Relaxed surfaces of PAsB2 (P-4m2)

Miller indices refer to the conventional cell with roughly a = 3.3 Å, c = 4.7 Å. A slab's termination, or an adsorbate's site, needn't be the most stable one. Unless it was free, the lattice is the bulk crystal's, which may come from another functional.

A (001) slab (6 As, 12 B and 6 P atoms), relaxed in r2SCAN+rVV10 with the first 8 atoms held:
24
Lattice="3.288 0 0 0 6.576 0 0 0 26.621" pbc="T T F"
B 1.644 0 11.594
B 1.644 3.288 11.594
P 0 0 12.7
P 0 3.288 12.7
B 0 1.644 13.806
B 0 4.932 13.806
As 1.644 1.644 15.027
As 1.644 4.932 15.027
B 1.644 0.814 7.302
B 1.644 2.472 7.303
P 0 0.06 7.967
P 0 3.227 7.968
B 0 4.932 9.012
B 0 1.643 9.245
As 1.644 4.932 10.295
As 1.644 1.644 10.44
B 1.644 0 16.197
B 1.644 3.289 16.281
P 0 6.575 17.306
P 0 3.288 17.441
B 0 1.571 18.439
B 0 5.004 18.439
As 1.644 1.286 19.845
As 1.644 5.285 19.851

A (001) slab (6 As, 12 B and 6 P atoms), relaxed in r2SCAN+rVV10 with the first 8 atoms held:
24
Lattice="3.288 0 0 0 6.576 0 0 0 26.621" pbc="T T F"
B 1.644 0 11.594
B 1.644 3.288 11.594
P 0 0 12.7
P 0 3.288 12.7
B 0 1.644 13.806
B 0 4.932 13.806
As 1.644 1.644 15.027
As 1.644 4.932 15.027
B 1.644 0.816 7.304
B 1.644 2.474 7.304
P 0 0.063 7.971
P 0 3.226 7.971
B 0 4.933 9.014
B 0 1.644 9.242
As 1.644 4.932 10.296
As 1.644 1.644 10.438
B 1.644 0.005 16.208
B 1.644 3.285 16.282
P 0 6.539 17.286
P 0 3.288 17.428
B 0 1.578 18.443
B 0 4.984 18.45
As 1.644 1.195 19.608
As 1.644 5.23 19.777

A (112) slab (7 As, 14 B and 7 P atoms), relaxed in r2SCAN+rVV10:
28
Lattice="4.6499 0 0 0 6.5789 0 0 0 23.8301" pbc="T T F"
As 2.382 1.677 6.739
P 2.324 4.898 6.913
B 1.441 6.552 7.306
B 1.334 3.306 7.361
As 4.588 0.014 8.601
B 3.417 1.69 8.639
P 4.571 3.276 8.636
B 3.468 4.89 8.582
B 1.126 3.252 10.238
B 1.115 0.043 10.318
P 2.271 1.644 10.253
As 2.289 4.941 10.268
P 4.595 0.006 11.915
B 3.435 1.609 11.861
As 4.599 3.295 11.915
B 3.435 4.982 11.969
B 1.115 6.548 13.512
As 2.289 1.65 13.562
B 1.126 3.339 13.592
P 2.271 4.947 13.577
B 3.468 1.701 15.248
P 4.571 3.315 15.194
B 3.417 4.901 15.191
As 4.588 6.577 15.229
B 1.441 0.038 16.524
B 1.334 3.285 16.469
P 2.324 1.693 16.917
As 2.382 4.914 17.091

A (100) slab (5 As, 10 B and 5 P atoms), relaxed in r2SCAN+rVV10 with the first 8 atoms held:
20
Lattice="3.288 0 0 0 4.6541 0 0 0 28.676" pbc="T T F"
As 1.644 2.327 11.872
B 0 3.548 11.872
P 0 0 13.516
B 1.644 1.106 13.516
As 1.644 2.327 15.16
B 0 3.548 15.16
P 0 0 16.804
B 1.644 1.106 16.804
P 0 4.57 6.86
B 1.644 0.854 7.269
As 1.644 2.352 8.568
B 0 3.538 8.599
B 1.644 1.094 10.231
P 0 4.649 10.229
B 0 3.54 18.43
As 1.644 2.32 18.466
P 0 0.013 20.083
B 1.644 1.1 20.127
B 0 3.25 21.35
As 1.644 2.257 21.953

A (103) slab (16 As, 32 B and 16 P atoms), relaxed in r2SCAN+rVV10 with the first 24 atoms held:
64
Lattice="6.576 0 0 0 10.9068 0 0 0 24.9998" pbc="T T F"
B 1.644 7.417 11.045
B 4.932 7.417 11.045
B 0 2.013 11.149
B 3.288 2.013 11.149
P 0 3.972 11.448
P 3.288 3.972 11.448
As 1.644 9.425 11.448
As 4.932 9.425 11.448
B 1.644 4.444 12.448
B 4.932 4.444 12.448
B 0 9.947 12.552
B 3.288 9.947 12.552
P 0 0.998 12.851
P 3.288 0.998 12.851
As 1.644 6.452 12.851
As 4.932 6.452 12.851
B 1.644 1.47 13.851
B 4.932 1.47 13.851
B 0 6.973 13.955
B 3.288 6.973 13.955
As 1.644 3.478 14.254
As 4.932 3.478 14.254
P 0 8.932 14.254
P 3.288 8.932 14.254
P 0.063 1.897 7.233
P 3.224 1.898 7.232
As 1.644 6.898 7.254
As 4.932 6.904 7.258
B 0.778 0.161 7.392
B 2.509 0.161 7.391
B 4.932 2.435 8.11
B 1.644 2.66 8.102
B 0.01 7.724 8.332
B 3.278 7.724 8.331
As 4.932 4.603 8.589
As 1.644 4.695 8.611
P 0.011 9.735 8.568
P 3.277 9.735 8.566
B 4.93 10.326 9.541
B 1.646 10.361 9.6
B 3.298 4.998 9.782
B 6.566 4.998 9.782
As 4.932 1.49 9.99
As 1.644 1.559 10.008
P 3.295 6.922 10.09
P 6.569 6.922 10.09
B 0 4.032 15.225
B 3.288 4.091 15.235
B 1.611 9.259 15.367
B 4.965 9.256 15.369
P 0 5.927 15.585
P 3.288 5.999 15.632
As 1.641 0.581 15.849
As 4.935 0.58 15.853
B 0 1.526 16.563
B 3.289 1.521 16.563
B 1.61 6.107 16.698
B 4.966 6.107 16.698
P 3.288 3.399 17.137
P 0 3.387 17.154
As 1.283 8.205 17.233
As 5.293 8.203 17.234
B 1.636 4.481 17.345
B 4.941 4.481 17.345

A (211) slab (8 As, 16 B and 8 P atoms), relaxed in r2SCAN+rVV10 with the first 13 atoms held:
32
Lattice="5.6984 0 0 -1.904 6.2974 0 0 0 24.0628" pbc="T T F"
B -0.903 3.119 9.779
As 2.849 2.575 10.112
P 1.897 5.724 10.112
B 1.852 4.034 11.146
B 2.898 0.829 11.181
As 0.952 0.285 11.514
P 0 3.433 11.514
B -0.045 1.744 12.548
B -0.903 4.836 12.583
P 3.801 1.143 12.916
As 2.849 4.292 12.916
B 2.898 2.546 13.985
B 1.852 5.751 13.951
As 2.794 0.853 7.102
P 1.828 4.062 7.295
B 4.731 0.637 7.446
B 3.267 5.252 7.405
B 1.92 2.333 8.283
B 0.976 5.466 8.365
P 0.045 1.705 8.723
As -0.938 4.865 8.69
B 5.656 0.014 9.784
As 0.949 1.995 14.299
P 0.019 5.159 14.366
B 1.001 0.275 15.423
B 0.031 3.464 15.384
P 3.894 2.899 15.723
As 2.834 5.997 15.819
B 3.54 1.186 16.466
B 2.646 4.11 16.486
P 1.827 0.948 17.144
As 1.048 3.28 17.285
